Relaxed crystal structures

CH4N2S (Pnma), relaxed in r2SCAN+rVV10:
{"group": "Pnma", "cell": {"a": 7.338, "b": 8.417, "c": 5.365}, "sites": [["C", "4c", 0.0992, 0.25, 0.1677], ["H", "8d", 0.0922, 0.009, 0.2133], ["H", "8d", 0.1817, 0.1171, 0.4632], ["N", "8d", 0.1367, 0.1142, 0.2847], ["S", "4c", 0.5094, 0.25, 0.6267]]}

C3H4O2N2 (C2/c), relaxed in r2SCAN+rVV10:
{"group": "C2/c", "cell": {"a": 8.901, "b": 12.03, "c": 7.079, "beta": 101.85}, "sites": [["C", "8f", 0.1345, 0.1218, 0.1356], ["C", "8f", 0.2003, 0.4976, 0.675], ["C", "8f", 0.238, 0.3106, 0.7435], ["H", "8f", 0.0414, 0.3841, 0.5393], ["H", "8f", 0.0989, 0.0527, 0.6237], ["H", "8f", 0.1741, 0.2658, 0.836], ["H", "8f", 0.2133, 0.2507, 0.3407], ["O", "8f", 0.025, 0.1562, 0.0151], ["O", "8f", 0.1467, 0.4126, 0.1124], ["N", "8f", 0.1468, 0.3949, 0.6274], ["N", "8f", 0.1627, 0.0138, 0.1875]]}

NaC6H3O5N2·H2O (C2), relaxed in r2SCAN+rVV10:
{"group": "C2", "cell": {"a": 19.81, "b": 11.339, "c": 3.466, "beta": 94.36}, "sites": [["Na", "2a", 0, -0.0006, 0], ["Na", "2a", 0, 0.4106, 0], ["C", "4c", 0.137, 0.011, 0.6155], ["C", "4c", 0.1598, 0.8918, 0.5487], ["C", "4c", 0.1883, 0.087, 0.7947], ["C", "4c", 0.2265, 0.8572, 0.6204], ["C", "4c", 0.2264, 0.4386, 0.2339], ["C", "4c", 0.2458, 0.5533, 0.1346], ["O", "2b", 0, 0.2633, 0.5], ["O", "2b", 0, 0.554, 0.5], ["O", "4c", 0.0604, 0.8281, 0.2259], ["O", "4c", 0.0769, 0.0466, 0.5423], ["O", "4c", 0.1174, 0.4711, 0.9909], ["O", "4c", 0.1251, 0.6988, 0.5263], ["O", "4c", 0.1395, 0.3082, 0.3037], ["N", "4c", 0.1123, 0.8015, 0.4244], ["N", "4c", 0.1572, 0.404, 0.1733], ["H", "4c", 0.0391, 0.6057, 0.5028], ["H", "4c", 0.0388, 0.2107, 0.5058], ["H", "4c", 0.1717, 0.1743, 0.8698], ["H", "4c", 0.2076, 0.6124, 0.0043], ["H", "4c", 0.2415, 0.7676, 0.5604]]}

Cd(C4H3O2N2)Cl·H2O (P21/c), relaxed in r2SCAN+rVV10:
{"group": "P2_1/c", "cell": {"a": 6.837, "b": 10.279, "c": 10.858, "beta": 112.74}, "sites": [["Cd", "4e", 0.1859, 0.141, 0.4989], ["C", "4e", 0.2248, 0.1442, 0.2106], ["C", "4e", 0.2423, 0.0725, 0.0972], ["C", "4e", 0.2622, 0.5681, 0.4491], ["C", "4e", 0.2745, 0.5597, 0.5791], ["O", "4e", 0.192, 0.235, 0.6984], ["O", "4e", 0.2396, 0.0781, 0.3123], ["O", "4e", 0.4422, 0.6441, 0.9097], ["N", "4e", 0.213, 0.1391, 0.9856], ["N", "4e", 0.2247, 0.0529, 0.8979], ["H", "4e", 0.2107, 0.0868, 0.8066], ["H", "4e", 0.2784, 0.649, 0.3904], ["H", "4e", 0.3007, 0.6385, 0.6492], ["H", "4e", 0.3726, 0.5651, 0.8606], ["H", "4e", 0.3932, 0.6467, 0.9828], ["Cl", "4e", 0.2177, 0.589, 0.1139]]}

Cd(C4H3O2N2)Cl·H2O (P21/c), relaxed in r2SCAN+rVV10:
{"group": "P2_1/c", "cell": {"a": 6.79, "b": 10.105, "c": 10.887, "beta": 113.2}, "sites": [["Cd", "4e", 0.1816, 0.1519, 0.4951], ["C", "4e", 0.2222, 0.1334, 0.2111], ["C", "4e", 0.2444, 0.0608, 0.1002], ["N", "4e", 0.2747, 0.582, 0.4585], ["C", "4e", 0.2848, 0.5701, 0.5858], ["O", "4e", 0.1852, 0.2447, 0.6966], ["O", "4e", 0.2374, 0.0676, 0.3145], ["O", "4e", 0.4358, 0.6572, 0.9162], ["N", "4e", 0.2116, 0.1264, 0.9829], ["C", "4e", 0.2307, 0.0383, 0.8996], ["H", "4e", 0.2137, 0.0573, 0.7989], ["H", "4e", 0.3029, 0.6661, 0.416], ["H", "4e", 0.3169, 0.6537, 0.6523], ["H", "4e", 0.3622, 0.5801, 0.8606], ["H", "4e", 0.4028, 0.6425, 0.9949], ["Cl", "4e", 0.2227, 0.5874, 0.1115]]}

C5H4O3N2S2 (P-1), relaxed in r2SCAN+rVV10:
{"group": "P-1", "cell": {"a": 5.737, "b": 7.32, "c": 8.914, "alpha": 103.13, "beta": 101.35, "gamma": 104.05}, "sites": [["C", "2i", 0.0037, 0.2694, 0.1409], ["C", "2i", 0.014, 0.5382, 0.7662], ["C", "2i", 0.1105, 0.6548, 0.2567], ["C", "2i", 0.2286, 0.3403, 0.5817], ["C", "2i", 0.3239, 0.7435, 0.1962], ["H", "2i", 0.1733, 0.1336, -0.008], ["H", "2i", 0.2862, 0.3961, 0.0558], ["H", "2i", 0.3728, 0.0296, 0.3332], ["H", "2i", 0.4323, -0.0015, 0.7912], ["O", "2i", 0.1469, 0.8832, 0.8542], ["O", "2i", 0.3561, 0.2884, 0.4965], ["O", "2i", 0.4052, 0.6432, 0.1], ["N", "2i", 0.1692, 0.2665, 0.0572], ["N", "2i", 0.4235, 0.9395, 0.25], ["S", "2i", 0.0025, 0.8253, 0.3698], ["S", "2i", 0.2551, 0.5857, 0.6754]]}

(NH3OH)2C4O4N10·H2O (P21), relaxed in r2SCAN+rVV10:
{"group": "P2_1", "cell": {"a": 7.868, "b": 7.916, "c": 9.566, "beta": 90.31}, "sites": [["C", "2a", 0.0911, 0, 0.0596], ["C", "2a", 0.2552, 0.9424, 0.016], ["C", "2a", 0.3043, 0.0854, 0.78], ["C", "2a", 0.35, 0.9747, 0.8933], ["H", "2a", 0.0089, 0.4416, 0.4415], ["H", "2a", 0.11, 0.7433, 0.4508], ["H", "2a", 0.1245, 0.4731, 0.1975], ["H", "2a", 0.1625, 0.9267, 0.418], ["H", "2a", 0.1685, 0.3043, 0.3048], ["H", "2a", 0.3071, 0.4665, 0.2968], ["H", "2a", 0.2719, 0.6337, 0.6659], ["H", "2a", 0.3853, 0.0827, 0.2948], ["H", "2a", 0.4115, 0.5811, 0.5347], ["H", "2a", 0.4263, 0.7723, 0.618], ["O", "2a", 0.1025, 0.5188, 0.4057], ["O", "2a", 0.1464, 0.8477, 0.4962], ["O", "2a", 0.1573, 0.0901, 0.294], ["O", "2a", 0.3221, 0.7591, 0.2013], ["O", "2a", 0.5006, 0.8029, 0.0161], ["O", "2a", 0.4988, 0.9842, 0.6076], ["O", "2a", 0.4955, 0.5673, 0.7327], ["N", "2a", 0.051, 0.507, 0.0165], ["N", "2a", 0.0564, 0.0643, 0.1868], ["N", "2a", 0.1069, 0.6116, 0.8123], ["N", "2a", 0.1694, 0.5754, 0.9353], ["N", "2a", 0.179, 0.4355, 0.2925], ["N", "2a", 0.1884, 0.2081, 0.7804], ["N", "2a", 0.196, 0.2798, 0.6546], ["N", "2a", 0.3105, 0.2063, 0.5757], ["N", "2a", 0.3454, 0.8337, 0.0925], ["N", "2a", 0.3799, 0.0848, 0.6539], ["N", "2a", 0.3945, 0.6449, 0.6293], ["N", "2a", 0.4948, 0.8919, 0.896]]}

(NH3OH)2C4O4N10·H2O (P-1), relaxed in r2SCAN+rVV10:
{"group": "P-1", "cell": {"a": 14.182, "b": 16.261, "c": 3.987, "alpha": 77.5, "beta": 47.25, "gamma": 64.2}, "sites": [["N", "2i", 0.0055, 0.0351, 0.0171], ["C", "2i", 0.1192, 0.0149, -0.0308], ["N", "2i", 0.2191, 0.9327, -0.1121], ["N", "2i", 0.136, 0.0859, 0.0135], ["C", "2i", 0.2952, 0.9597, -0.1123], ["N", "2i", 0.2497, 0.0505, -0.0372], ["N", "2i", 0.4159, 0.8947, -0.1768], ["O", "2i", 0.4816, 0.924, -0.1738], ["O", "2i", 0.4445, 0.813, -0.2282], ["N", "2i", 0.0068, 0.5364, -0.0052], ["C", "2i", 0.1153, 0.5211, -0.0324], ["N", "2i", 0.2037, 0.4407, -0.0402], ["N", "2i", 0.1402, 0.594, -0.0514], ["C", "2i", 0.2816, 0.4701, -0.0642], ["N", "2i", 0.2481, 0.5606, -0.071], ["N", "2i", 0.3917, 0.4093, -0.0669], ["O", "2i", 0.4578, 0.4428, -0.0869], ["O", "2i", 0.4116, 0.3278, -0.0462], ["N", "2i", 0.2419, 0.2552, 0.8784], ["O", "2i", 0.2755, 0.1926, 0.1219], ["H", "2i", 0.2418, 0.3171, 0.9125], ["H", "2i", 0.1404, 0.2674, 0.0276], ["H", "2i", 0.3151, 0.2301, 0.5364], ["H", "2i", 0.2766, 0.1347, 0.0671], ["N", "2i", 0.7377, 0.2585, 0.1819], ["O", "2i", 0.6684, 0.3221, 1.0381], ["H", "2i", 0.7327, 0.196, 0.1902], ["H", "2i", 0.8424, 0.2505, 0.9282], ["H", "2i", 0.6909, 0.2823, 0.5027], ["H", "2i", 0.6848, 0.3771, 1.0276], ["O", "2i", 0.9808, 0.2614, 0.3414], ["H", "2i", 0.0301, 0.1979, 0.1884], ["H", "2i", 0.9408, 0.3043, 0.2123]]}
